Relaxed structures from a DFT study of C substituting for Si at the coincidence interface of B20 CoSi(001) with O-terminated α-quartz SiO2(0001)

They can include metastable forms and reference structures, such as a clean host or a free molecule. Learned potentials proposed many of the starting structures, and made any amorphous part.

A periodic cell (CCo81O84Si115), relaxed in r2SCAN with the first 53 atoms held:
281
Lattice="8.7644 0 0 -4.3822 17.5288 0 0.4487 0.4788 22.386" pbc="T T T"
Si 4.961 2.106 0.055
Si 5.24 7.024 0.192
Co 1.742 8.999 0.379
Si 0.798 11.449 0.407
Si 0.875 2.585 0.453
Si -3.545 15.672 0.505
Si 0.904 15.664 0.513
Co 1.72 0.313 0.612
Co 6.08 4.742 0.554
Co 1.71 4.808 0.555
Si 0.775 6.864 0.585
Co 6.117 9.206 0.722
Co 1.696 13.531 0.729
Co 6.09 0.322 0.773
Co -2.66 13.545 0.801
Si -0.496 4.602 1.247
Si 8.269 0.207 1.279
Si -0.508 8.976 1.32
Si 3.877 13.313 1.329
Si 3.868 0.141 1.441
Co 3.057 2.437 1.383
Si 3.843 4.599 1.356
Co -1.408 6.84 1.446
Co 3.075 6.915 1.446
Si 3.875 9.056 1.356
Co -1.292 11.284 1.366
Si -0.504 13.457 1.439
Co 7.423 2.461 1.516
Co 2.893 11.208 1.535
Co -1.381 15.606 1.588
Co 3.031 15.618 1.562
Si 5.923 9.866 20.24
Si 1.779 1.91 20.289
Si 1.935 6.838 20.293
Si 1.665 12.05 20.29
Si -2.712 14.77 20.303
Si 1.408 17.558 20.334
Si 5.902 5.007 20.362
O 5.599 11.293 20.96
O 2.257 5.487 21.055
O 2.32 0.68 21.152
O 5.605 1.396 21.216
O 0.958 2.953 21.24
O -2.026 13.551 21.185
O 5.63 6.295 21.336
O 5.339 15.816 21.296
O 1.158 16.252 21.252
O 1.503 8 21.426
O 6.083 8.739 21.401
O 1.635 10.843 21.438
O 1.351 13.187 21.415
O 6.093 3.86 21.544
Si -2.283 12.115 22.076
Co 0.838 1.573 2.678
Co 5.193 1.601 2.723
Si 1.707 3.811 2.686
Si 6.04 3.806 2.651
Co 0.837 5.955 2.712
Co 5.184 5.964 2.688
Si 1.691 8.21 2.697
Si 6.044 8.184 2.736
Co 0.757 10.294 2.702
Co 5.202 10.345 2.8
Si -2.726 12.52 2.787
Si 1.668 12.572 2.803
Co -3.605 14.712 2.787
Co 0.811 14.725 2.849
Si -2.717 16.948 2.78
Si 1.689 16.943 2.811
Si 3.057 1.597 3.543
Si -1.329 5.97 3.529
Si 3.066 5.998 3.543
Si 7.442 1.598 3.56
Co -0.409 3.744 3.589
Co 3.935 3.736 3.595
Co -0.443 8.113 3.627
Co 3.941 8.135 3.647
Si -1.349 10.371 3.556
Si 3.049 10.368 3.595
Si 3.049 14.738 3.641
Co -0.452 12.495 3.694
Co 3.921 12.49 3.701
Si -1.339 14.742 3.655
Co -0.444 16.876 3.698
Co 3.951 16.891 3.668
Co 1.749 0.286 4.925
Co 6.134 0.276 4.931
Si 0.87 2.419 4.924
Si 5.264 2.421 4.916
Co 1.75 4.663 4.864
Co 6.128 4.651 4.854
Si 0.883 6.803 4.935
Si 5.258 6.789 4.928
Co 1.738 9.05 4.898
Co 6.11 9.041 4.913
Si 0.868 11.182 4.983
Si 5.255 11.189 5.01
Co -2.64 13.424 4.958
Co 1.736 13.419 4.992
Si -3.519 15.574 5.014
Si 0.874 15.573 5.056
Si -0.498 4.621 5.726
Si 3.89 4.617 5.722
Si 3.873 0.233 5.815
Si 8.259 0.246 5.78
Co 3.009 2.473 5.772
Co 7.397 2.486 5.776
Co -1.374 6.839 5.777
Co 3.019 6.857 5.811
Si -0.518 9.002 5.76
Si 3.873 9.004 5.792
Si 3.87 13.375 5.843
Co -1.36 11.246 5.869
Co 2.986 11.244 5.878
Si -0.502 13.41 5.851
Co 3.008 15.625 5.885
Co -1.369 15.653 5.894
Co 5.197 1.558 7.033
Co 0.811 1.577 7.08
Si 1.69 3.789 7.091
Co 0.834 5.934 7.078
Co 5.21 5.925 7.07
Si 6.068 8.167 7.117
Co 0.834 10.271 7.093
Co 5.175 10.31 7.139
Co 5.178 14.707 7.144
Si 6.092 3.75 7.162
Si 1.709 8.158 7.158
Si -2.682 12.566 7.205
Co 0.835 14.714 7.199
Si -2.712 16.926 7.232
Si 1.683 12.525 7.339
Si 1.662 16.959 7.292
Si 7.372 1.559 7.914
Si 3.053 1.659 7.898
Co 3.938 3.771 7.893
Si -1.294 6.005 7.934
Si 3.053 5.972 7.94
Co -0.413 3.773 7.955
Co -0.438 8.111 7.952
Si 3.007 10.358 8.002
Si -1.37 14.79 8.006
Si 3.074 14.768 8.039
Co 3.918 16.994 7.953
Co 3.914 8.1 8.076
Si -1.21 10.454 8.063
Co 3.962 12.511 8.073
Co -0.498 12.641 8.062
Co -0.467 16.949 8.195
Co 6.183 4.701 9.21
Co 6.161 9.074 9.187
Co 1.736 0.313 9.278
Co 1.73 4.636 9.265
Si 5.321 6.802 9.334
Co -2.664 13.409 9.32
Si 0.852 6.826 9.436
Co 1.793 8.958 9.401
Si 0.793 2.394 9.476
Co 0.692 11.134 9.512
Si 5.3 11.174 9.454
Co 1.909 13.464 9.467
Co 2.047 16.178 9.5
C 3.621 0.666 9.64
Co 5.467 0.799 9.572
Co 4.669 15.503 9.658
Co 7.252 2.572 9.847
Si 4.045 4.671 9.911
Co -0.323 14.449 9.943
Co 3.102 2.439 9.967
Si -0.484 9.125 10.018
Si -0.485 4.718 10.147
Co -1.304 6.995 10.128
Co 3.023 11.167 10.06
Si 8.024 0.229 10.196
Co 2.993 6.684 10.234
Si 4.041 9.074 10.166
Si 4.043 13.381 10.314
Si -0.976 12.375 10.432
Si -2.04 15.929 10.441
Si 1.766 14.889 11.235
Si 5.707 2.095 11.376
Si 1.898 5.099 11.415
Si 1.57 10.022 11.404
O 4.038 8.081 11.58
O 3.964 17.753 11.828
O 0.198 4.924 11.877
O 4.129 12.797 11.893
O 0.24 14.825 11.938
O 4.239 2.623 11.965
O 7.126 6.787 11.983
O -1.351 11.982 12.006
O -1.716 16.4 12.025
O 0.111 9.836 12.22
O 2.641 14.799 12.622
O 6.528 1.904 12.782
O 2.52 4.424 12.755
O 2.496 9.764 12.755
Si -0.715 5.939 12.93
Si -0.587 15.773 13.007
Si 7.851 1.014 13.142
Si 3.585 8.614 13.073
Si -0.6 11.034 13.082
Si 3.671 13.679 13.179
Si 3.622 3.367 13.291
O 0.264 1.963 13.714
O 0.428 6.779 13.698
O 0.426 16.814 13.737
O 4.82 9.274 13.838
O 4.942 14.43 13.796
O 2.962 7.41 13.95
O 0.499 11.926 13.855
O 7.297 4.953 13.961
O 4.751 4.182 14.075
O -1.561 10.301 14.12
O 2.876 2.262 14.185
O -1.257 14.876 14.165
O 2.979 12.74 14.293
O 2.981 17.489 14.262
Si 1.421 1.976 14.847
Si 1.607 7.023 14.765
Si 6.098 4.471 14.925
Si 6.018 9.532 14.875
Si -2.637 14.433 14.879
Si 1.561 17.052 14.9
Si 1.637 12.161 14.98
O 1.439 0.521 15.52
O 6.52 8.122 15.482
O -2.44 12.95 15.482
O 1.85 5.682 15.614
O 6.526 3.114 15.675
O 1.195 8.239 15.74
O 1.998 10.758 15.683
O 1.863 15.678 15.687
O 5.462 0.693 15.921
O 1.143 3.139 15.926
O 5.783 5.635 16.003
O 5.534 10.49 16.084
O 1.097 13.204 16.096
O -3.03 15.449 16.061
Si 6.09 7.082 16.648
Si 1.502 9.55 16.624
Si 5.98 2.009 16.73
Si 1.48 4.523 16.681
Si 5.866 11.96 16.671
Si -2.995 16.937 16.683
Si 1.475 14.604 16.827
O 4.743 7.619 17.358
O 0.139 9.973 17.379
O 4.52 12.493 17.366
O 0.156 4.91 17.52
O -1.63 17.108 17.52
O 4.752 2.646 17.56
O 2.772 4.388 17.632
O 0.214 15.176 17.641
O 4.442 17.092 17.592
O 7.219 1.658 17.696
O 7.294 6.979 17.72
O 2.67 9.251 17.686
O -1.683 11.876 17.737
O 2.715 14.352 17.84
Si 3.842 8.432 18.419
Si 3.819 3.547 18.524
Si -0.513 5.962 18.547
Si -0.612 10.906 18.456
Si 3.8 13.363 18.514
Si -0.623 16.286 18.473
Si 8.202 0.708 18.566
O 0.695 1.533 19.126
O 0.363 17.402 19.107
O 4.752 9.511 19.213
O 0.468 11.821 19.24
O 4.759 4.614 19.325
O 0.655 6.787 19.281
O 4.926 14.189 19.307
O 3.207 7.402 19.468
O -1.411 9.961 19.496
O 3.035 12.32 19.504
O -1.494 15.446 19.526
O 3.044 2.622 19.563
O 7.312 5.175 19.608
O 2.917 17.572 19.734

A periodic cell (CCo81O84Si115), relaxed in r2SCAN with the first 53 atoms held:
281
Lattice="8.7644 0 0 -4.3822 17.5288 0 0.4487 0.4788 22.386" pbc="T T T"
Si 4.961 2.106 0.055
Si 5.24 7.024 0.192
Co 1.742 8.999 0.379
Si 0.798 11.449 0.407
Si 0.875 2.585 0.453
Si -3.545 15.672 0.505
Si 0.904 15.664 0.513
Co 1.72 0.313 0.612
Co 6.08 4.742 0.554
Co 1.71 4.808 0.555
Si 0.775 6.864 0.585
Co 6.117 9.206 0.722
Co 1.696 13.531 0.729
Co 6.09 0.322 0.773
Co -2.66 13.545 0.801
Si -0.496 4.602 1.247
Si 8.269 0.207 1.279
Si -0.508 8.976 1.32
Si 3.877 13.313 1.329
Si 3.868 0.141 1.441
Co 3.057 2.437 1.383
Si 3.843 4.599 1.356
Co -1.408 6.84 1.446
Co 3.075 6.915 1.446
Si 3.875 9.056 1.356
Co -1.292 11.284 1.366
Si -0.504 13.457 1.439
Co 7.423 2.461 1.516
Co 2.893 11.208 1.535
Co -1.381 15.606 1.588
Co 3.031 15.618 1.562
Si 5.923 9.866 20.24
Si 1.779 1.91 20.289
Si 1.935 6.838 20.293
Si 1.665 12.05 20.29
Si -2.712 14.77 20.303
Si 1.408 17.558 20.334
Si 5.902 5.007 20.362
O 5.599 11.293 20.96
O 2.257 5.487 21.055
O 2.32 0.68 21.152
O 5.605 1.396 21.216
O 0.958 2.953 21.24
O -2.026 13.551 21.185
O 5.63 6.295 21.336
O 5.339 15.816 21.296
O 1.158 16.252 21.252
O 1.503 8 21.426
O 6.083 8.739 21.401
O 1.635 10.843 21.438
O 1.351 13.187 21.415
O 6.093 3.86 21.544
Si -2.283 12.115 22.076
Si 6.031 3.793 2.639
Co 0.833 1.561 2.679
Co 5.188 1.589 2.724
Si 1.703 3.798 2.678
Co 0.836 5.946 2.707
Co 5.179 5.959 2.675
Si 1.685 8.202 2.692
Si 6.036 8.177 2.728
Co 0.753 10.287 2.701
Co 5.192 10.339 2.799
Si -2.738 12.512 2.785
Si 1.659 12.563 2.801
Co 5.148 14.706 2.792
Si -2.729 16.936 2.789
Si 1.684 16.935 2.814
Co 0.802 14.72 2.85
Si 3.046 1.575 3.543
Si -1.331 5.957 3.516
Si 3.061 5.982 3.534
Si 7.438 1.58 3.556
Co -0.408 3.726 3.58
Co 3.929 3.714 3.585
Co -0.449 8.1 3.615
Co 3.93 8.122 3.634
Si -1.359 10.354 3.551
Si 3.038 10.356 3.593
Si 3.036 14.731 3.647
Co -0.464 12.476 3.683
Co 3.909 12.479 3.706
Si -1.359 14.726 3.652
Co -0.454 16.864 3.698
Co 3.938 16.877 3.69
Co 6.12 4.638 4.819
Co 1.735 0.267 4.94
Co 6.137 0.258 4.948
Si 0.859 2.391 4.93
Si 5.254 2.398 4.914
Co 1.75 4.637 4.852
Si 0.867 6.778 4.926
Si 5.243 6.77 4.903
Co 1.731 9.021 4.893
Co 6.098 9.017 4.903
Si 0.85 11.153 4.979
Si 5.231 11.163 5.012
Co -2.676 13.404 4.965
Co 1.729 13.396 4.988
Si -3.55 15.557 5.037
Si 0.862 15.56 5.046
Si -0.502 4.606 5.699
Si 3.883 4.578 5.707
Si 3.87 0.19 5.83
Si 8.237 0.225 5.847
Co 3.006 2.42 5.771
Co 7.392 2.455 5.754
Co -1.389 6.805 5.761
Co 3.007 6.809 5.801
Si -0.535 8.953 5.755
Si 3.864 8.953 5.784
Si -0.52 13.357 5.821
Co -1.391 11.204 5.862
Co 2.962 11.206 5.878
Si 3.855 13.355 5.855
Co -1.415 15.621 5.866
Co 2.988 15.636 5.917
Co 5.219 1.541 7.029
Co 5.214 5.9 7.031
Co 0.782 1.547 7.084
Si 1.698 3.735 7.071
Si 6.111 3.796 7.101
Co 0.86 5.888 7.055
Si 1.7 8.088 7.149
Si 6.062 8.12 7.098
Co 0.81 10.203 7.072
Co 5.16 10.258 7.135
Co 0.809 14.684 7.148
Si -2.742 12.526 7.216
Co 5.13 14.729 7.2
Si -2.734 16.937 7.275
Si 1.685 16.968 7.338
Si 1.641 12.468 7.368
Co 3.991 3.696 7.844
Si 3.137 1.571 7.91
Co -0.445 3.79 7.852
Si 3.036 5.808 7.936
Co -0.444 7.989 7.938
Si -1.379 14.653 7.881
Si 7.354 1.712 7.956
Si 7.396 5.864 7.95
Co 3.902 7.998 8.045
Si 2.982 10.235 7.954
Si -1.247 10.382 8.036
Co -0.545 12.549 8.037
Co 3.895 12.457 8.044
Si 2.921 14.67 7.985
Co -0.469 16.82 8.127
Co 3.879 17.021 8.223
Co 6.176 8.978 9.187
Co 1.849 0.436 9.308
Si 5.369 6.712 9.26
Co 1.759 4.205 9.401
Si 0.891 6.627 9.36
Co 1.78 8.802 9.432
Co 0.703 11.037 9.434
Co -2.738 13.352 9.353
Co 6.345 3.492 9.492
Si 5.24 11.056 9.463
Co 1.645 15.949 9.506
Co 5.926 0.828 9.574
Co 1.874 13.289 9.621
Co -0.002 2.217 9.688
Si -2.705 15.696 9.737
Co 3.949 14.99 9.846
C 1.746 2.257 9.89
Si 4.277 4.533 9.853
Si -0.465 9.043 9.945
Co -0.535 14.827 9.897
Co 3.497 2.31 9.992
Co 2.941 11.008 9.991
Si -0.469 4.548 10.105
Co 3.036 6.467 10.131
Co -1.289 6.82 10.098
Si 4.036 8.937 10.157
Si -0.785 12.56 10.37
Si 3.315 17.238 10.436
Si -0.47 17.413 10.365
Si 4.054 12.88 10.571
Si 5.914 2.256 11.275
Si 1.658 14.665 11.322
Si 1.925 4.975 11.429
Si 1.593 9.927 11.424
O 4.133 8.046 11.603
O 0.279 4.875 11.942
O -1.151 12.154 11.939
O 3.966 17.579 11.909
O 4.433 2.559 12.037
O 7.213 6.734 11.953
O -0.898 17.165 11.97
O 0.186 14.863 12.095
O 0.154 9.931 12.246
O 4.303 12.714 12.197
O 6.869 2.099 12.608
O 2.649 4.379 12.747
O 2.589 14.674 12.673
O 2.521 9.681 12.768
Si -0.59 5.949 12.928
Si 8.028 1.086 13.126
Si 3.681 8.602 13.079
Si -0.509 11.175 13.059
Si -0.387 16.065 13.053
Si 3.8 3.381 13.298
Si 3.71 13.707 13.323
O 0.557 1.952 13.562
O 0.555 6.86 13.62
O 4.899 9.329 13.81
O 0.595 12.028 13.872
O 4.865 14.65 13.894
O 0.729 16.825 13.923
O 4.914 4.283 14.005
O 3.092 7.416 14.007
O 7.46 5.039 14.051
O -1.538 10.484 14.067
O -1.435 15.369 14.059
O 3.087 2.341 14.297
O 3.149 17.749 14.393
O 3.067 12.813 14.494
Si 1.579 2.053 14.821
Si 1.681 7.097 14.751
Si 6.068 9.693 14.847
Si 6.195 4.588 14.941
Si -2.644 14.687 14.889
Si 1.662 12.271 15.062
Si 1.805 17.163 15.072
O 1.555 0.626 15.542
O 6.581 8.324 15.546
O -2.35 13.193 15.466
O 1.856 5.774 15.641
O 6.56 3.238 15.741
O 1.237 8.342 15.676
O 1.161 3.232 15.842
O 1.979 10.883 15.803
O 2.154 15.8 15.86
O 5.824 5.793 15.951
O 5.537 10.71 15.981
O 5.6 0.77 16.064
O 1.071 13.375 16.09
O -3.022 15.589 16.16
Si 6.114 7.221 16.644
Si 1.485 9.606 16.643
Si 5.905 12.153 16.612
Si 1.452 4.591 16.664
Si -3.022 17.092 16.729
Si 5.996 2.156 16.809
Si 1.508 14.724 16.881
O 4.735 7.708 17.332
O 4.545 12.651 17.323
O 0.094 9.988 17.368
O 4.683 2.753 17.519
O 0.096 4.964 17.461
O 0.181 15.359 17.534
O 4.33 17.291 17.488
O 2.688 4.445 17.686
O 2.622 9.269 17.727
O -1.664 11.964 17.699
O -1.736 17.25 17.683
O 7.282 7.06 17.752
O 7.168 1.893 17.882
O 2.621 14.359 17.995
Si 3.82 8.458 18.427
Si -0.634 10.956 18.431
Si 3.768 3.605 18.54
Si -0.536 5.997 18.534
Si 3.782 13.379 18.542
Si -0.668 16.358 18.489
Si 8.153 0.818 18.587
O 0.694 1.556 19.138
O 0.338 17.442 19.137
O 4.727 9.522 19.239
O 0.466 11.834 19.235
O 4.732 4.645 19.344
O 0.653 6.779 19.283
O 4.899 14.201 19.345
O 3.206 7.394 19.457
O -1.438 10.003 19.462
O 3.05 12.278 19.5
O -1.482 15.412 19.505
O 3.041 2.635 19.572
O 7.296 5.185 19.585
O 2.91 17.576 19.72

A periodic cell (Co81O84Si116), relaxed in r2SCAN with the first 53 atoms held:
281
Lattice="8.7644 0 0 -4.3822 17.5288 0 0.4487 0.4788 22.386" pbc="T T T"
Si 4.961 2.106 0.055
Si 5.24 7.024 0.192
Co 1.742 8.999 0.379
Si 0.798 11.449 0.407
Si 0.875 2.585 0.453
Si -3.545 15.672 0.505
Si 0.904 15.664 0.513
Co 1.72 0.313 0.612
Co 6.08 4.742 0.554
Co 1.71 4.808 0.555
Si 0.775 6.864 0.585
Co 6.117 9.206 0.722
Co 1.696 13.531 0.729
Co 6.09 0.322 0.773
Co -2.66 13.545 0.801
Si -0.496 4.602 1.247
Si 8.269 0.207 1.279
Si -0.508 8.976 1.32
Si 3.877 13.313 1.329
Si 3.868 0.141 1.441
Co 3.057 2.437 1.383
Si 3.843 4.599 1.356
Co -1.408 6.84 1.446
Co 3.075 6.915 1.446
Si 3.875 9.056 1.356
Co -1.292 11.284 1.366
Si -0.504 13.457 1.439
Co 7.423 2.461 1.516
Co 2.893 11.208 1.535
Co -1.381 15.606 1.588
Co 3.031 15.618 1.562
Si 5.923 9.866 20.24
Si 1.779 1.91 20.289
Si 1.935 6.838 20.293
Si 1.665 12.05 20.29
Si -2.712 14.77 20.303
Si 1.408 17.558 20.334
Si 5.902 5.007 20.362
O 5.599 11.293 20.96
O 2.257 5.487 21.055
O 2.32 0.68 21.152
O 5.605 1.396 21.216
O 0.958 2.953 21.24
O -2.026 13.551 21.185
O 5.63 6.295 21.336
O 5.339 15.816 21.296
O 1.158 16.252 21.252
O 1.503 8 21.426
O 6.083 8.739 21.401
O 1.635 10.843 21.438
O 1.351 13.187 21.415
O 6.093 3.86 21.544
Si -2.283 12.115 22.076
Si 6.038 3.797 2.646
Co 0.838 1.566 2.683
Co 5.191 1.593 2.73
Si 1.708 3.801 2.686
Co 0.843 5.946 2.71
Co 5.186 5.958 2.679
Si 1.689 8.203 2.693
Si 6.043 8.179 2.727
Co 0.756 10.288 2.698
Co 5.197 10.342 2.793
Si -2.735 12.515 2.782
Si 1.661 12.567 2.798
Co 0.802 14.725 2.847
Co 5.149 14.71 2.788
Si -2.725 16.943 2.787
Si 1.686 16.941 2.814
Si -1.32 5.957 3.521
Si 3.068 5.983 3.539
Si -1.354 10.358 3.546
Si 3.051 1.586 3.552
Si 7.444 1.589 3.561
Co -0.401 3.73 3.59
Co 3.934 3.723 3.595
Co -0.441 8.099 3.618
Co 3.94 8.126 3.633
Si 3.043 10.36 3.589
Si -1.356 14.732 3.65
Si 3.037 14.737 3.643
Co -0.462 12.483 3.678
Co 3.911 12.485 3.697
Co -0.454 16.873 3.698
Co 3.941 16.885 3.684
Co 6.143 4.641 4.841
Co 1.733 0.274 4.942
Co 6.138 0.267 4.943
Si 0.879 2.4 4.943
Si 5.263 2.414 4.917
Co 1.759 4.636 4.871
Si 0.881 6.779 4.934
Si 5.265 6.778 4.899
Co 1.736 9.029 4.89
Co 6.108 9.027 4.899
Si 0.853 11.163 4.97
Si 5.238 11.174 5
Co -2.672 13.412 4.957
Co 1.728 13.405 4.98
Si -3.548 15.562 5.027
Si 0.862 15.57 5.039
Si -0.478 4.599 5.73
Si 3.898 4.594 5.722
Si -0.523 8.967 5.748
Si 3.861 0.203 5.828
Si 8.251 0.231 5.837
Co 3.018 2.436 5.802
Co 7.415 2.48 5.766
Co -1.366 6.807 5.774
Co 3.028 6.83 5.79
Si 3.875 8.978 5.771
Si -0.522 13.367 5.817
Si 3.856 13.364 5.841
Co -1.387 11.217 5.853
Co 2.966 11.223 5.864
Co -1.413 15.628 5.869
Co 2.99 15.644 5.905
Co 5.205 1.553 7.026
Co 5.264 5.919 7.033
Co 0.801 1.562 7.119
Si 1.716 3.745 7.112
Si 6.135 3.804 7.134
Co 0.848 5.888 7.071
Si 1.709 8.108 7.139
Si 6.088 8.155 7.09
Co 0.818 10.224 7.066
Co 5.171 10.284 7.125
Co 0.802 14.693 7.138
Si -2.739 12.543 7.209
Co 5.126 14.729 7.184
Si -2.744 16.93 7.253
Si 1.669 16.959 7.319
Si 1.638 12.483 7.356
Si 7.302 1.647 7.875
Co 4.017 3.742 7.871
Si 3.121 5.928 7.907
Co -0.43 8.032 7.939
Si 2.991 10.272 7.941
Si -1.384 14.67 7.892
Si 3.172 1.576 7.976
Co -0.419 3.751 8.014
Si 7.425 5.896 7.976
Co 3.928 8.067 8.025
Si -1.239 10.407 8.025
Co 3.892 12.481 8.036
Co -0.546 12.571 8.035
Si 2.914 14.669 7.965
Co -0.462 16.832 8.122
Co 3.857 17.006 8.192
Co 1.856 4.623 9.248
Si 5.392 6.774 9.247
Co 6.18 9.024 9.183
Co 1.801 0.369 9.269
Si 0.894 6.73 9.397
Co 1.78 8.862 9.408
Co 0.702 11.071 9.429
Co -2.745 13.368 9.355
Co 5.668 0.766 9.546
Si 1.28 2.512 9.54
Co 6.209 3.476 9.525
Si 5.247 11.096 9.455
Co 1.633 15.921 9.477
Co 1.867 13.281 9.627
Co 3.93 14.962 9.831
Si -2.735 15.691 9.771
Co 8.016 1.796 9.851
Si 4.266 4.654 9.88
Co -0.552 14.857 9.921
Co 3.566 2.432 9.997
Si -0.468 9.098 9.957
Co 2.941 11.036 9.99
Si -0.534 4.617 10.116
Co -1.283 6.887 10.111
Si 4.048 8.993 10.142
Co 3.092 6.615 10.204
Si -0.804 12.575 10.367
Si -0.674 17.393 10.404
Si 3.261 17.151 10.468
Si 4.059 12.882 10.599
Si 5.837 2.165 11.271
Si 1.651 14.662 11.318
Si 1.956 5.037 11.385
Si 1.608 9.966 11.421
O 4.08 8.026 11.567
O 0.251 4.84 11.843
O -1.172 12.161 11.935
O 4.359 2.519 12.035
O 7.198 6.726 11.961
O -1.004 17.165 12.034
O 3.827 17.422 12.004
O 0.16 14.896 12.055
O 0.156 9.95 12.227
O 4.311 12.733 12.226
O 6.775 2.001 12.622
O 2.594 4.359 12.71
O 2.539 14.645 12.695
O 2.507 9.661 12.773
Si -0.613 5.891 12.899
Si -0.532 11.176 13.05
Si 3.654 8.567 13.064
Si -0.432 16.049 13.065
Si 7.949 1.009 13.159
Si 3.736 3.362 13.284
Si 3.678 13.703 13.35
O 0.484 1.894 13.558
O 0.549 6.763 13.605
O 4.893 9.273 13.778
O 0.556 12.034 13.879
O 4.809 14.659 13.949
O 0.686 16.801 13.939
O 4.859 4.259 13.993
O 7.427 4.947 13.986
O 3.069 7.375 13.987
O -1.56 10.456 14.04
O -1.454 15.299 14.055
O 3.016 2.333 14.286
O 3.037 12.784 14.505
O 3.098 17.737 14.477
Si 1.668 7.032 14.74
Si 1.517 2.009 14.811
Si 6.053 9.655 14.821
Si 6.165 4.535 14.906
Si -2.667 14.649 14.903
Si 1.634 12.234 15.068
Si 1.748 17.123 15.108
O -2.382 13.145 15.449
O 1.527 0.576 15.524
O 6.575 8.291 15.523
O 1.857 5.705 15.62
O 6.513 3.177 15.7
O 1.216 8.27 15.675
O 1.941 10.817 15.756
O 1.108 3.178 15.851
O 5.847 5.755 15.917
O 2.11 15.747 15.862
O 5.513 10.666 15.959
O 5.533 0.717 16.111
O 1.058 13.311 16.133
O -2.992 15.545 16.194
Si 6.125 7.182 16.623
Si 1.483 9.548 16.625
Si 5.896 12.101 16.602
Si 1.441 4.538 16.659
Si -3.012 17.059 16.734
Si 5.981 2.115 16.807
Si 1.494 14.674 16.902
O 4.753 7.656 17.335
O 4.552 12.603 17.338
O 0.115 9.934 17.392
O 4.704 2.739 17.549
O 0.102 4.935 17.469
O 4.351 17.249 17.515
O 0.179 15.318 17.566
O 2.689 4.399 17.668
O 7.3 7.033 17.723
O 2.656 9.235 17.678
O -1.652 11.91 17.663
O -1.713 17.247 17.663
O 7.191 1.86 17.839
O 2.632 14.331 17.995
Si 3.839 8.434 18.413
Si -0.618 10.927 18.428
Si 3.774 3.595 18.548
Si -0.528 5.981 18.53
Si 3.794 13.355 18.547
Si -0.662 16.352 18.491
Si 8.164 0.802 18.583
O 0.699 1.557 19.131
O 0.345 17.437 19.132
O 4.743 9.508 19.22
O 0.474 11.826 19.224
O 4.728 4.652 19.344
O 0.656 6.771 19.277
O 4.909 14.189 19.34
O 3.206 7.395 19.457
O -1.429 10 19.476
O 3.058 12.264 19.513
O -1.488 15.426 19.512
O 3.048 2.634 19.587
O 7.295 5.183 19.584
O 2.912 17.583 19.724
